Relaxed surfaces of Nb24As17S10 (Cm)

Miller indices refer to the conventional cell with roughly a = 5.9 Å, b = 10.2 Å, c = 30.2 Å, beta = 93.7°. A slab's termination, or an adsorbate's site, needn't be the most stable one. Unless it was free, the lattice is the bulk crystal's, which may come from another functional.

A (001) slab (17 As, 24 Nb and 10 S atoms), relaxed in r2SCAN:
51
Lattice="5.8737 0 0 -2.9369 5.0869 0 0 0 41.929" pbc="T T F"
S 0 0 7.398
S 2.937 1.696 7.386
S 0 3.391 7.386
Nb 3.892 0 8.918
Nb 0.991 1.716 8.918
Nb -1.946 3.371 8.918
As 0 0 10.618
S 2.937 1.696 10.611
S 0 3.391 10.611
Nb 3.877 0 12.262
Nb 0.998 1.729 12.262
Nb -1.938 3.358 12.262
As 0 0 13.978
As 2.937 1.696 14.014
As 0 3.391 14.014
Nb 3.921 0 15.742
Nb 0.976 1.691 15.742
Nb -1.961 3.396 15.742
As 0 0 17.481
As 2.937 1.696 17.478
As 0 3.391 17.478
Nb 3.916 0 19.222
Nb 0.979 1.696 19.222
Nb -1.958 3.391 19.222
As 0 0 20.964
As 2.937 1.696 20.964
As 0 3.391 20.964
Nb 3.916 0 22.706
Nb 0.979 1.696 22.706
Nb -1.958 3.391 22.706
As 0 0 24.448
As 2.937 1.696 24.451
As 0 3.391 24.451
Nb 3.921 0 26.187
Nb 0.976 1.691 26.187
Nb -1.961 3.396 26.187
As 2.937 1.696 27.915
As 0 3.391 27.915
As 0 0 27.951
Nb 3.877 0 29.666
Nb 0.998 1.729 29.666
Nb -1.938 3.358 29.666
As 0 0 31.311
S 2.937 1.696 31.318
S 0 3.391 31.318
Nb 3.892 0 33.011
Nb 0.991 1.716 33.011
Nb -1.946 3.371 33.011
S 0 0 34.531
S 2.937 1.696 34.543
S 0 3.391 34.543
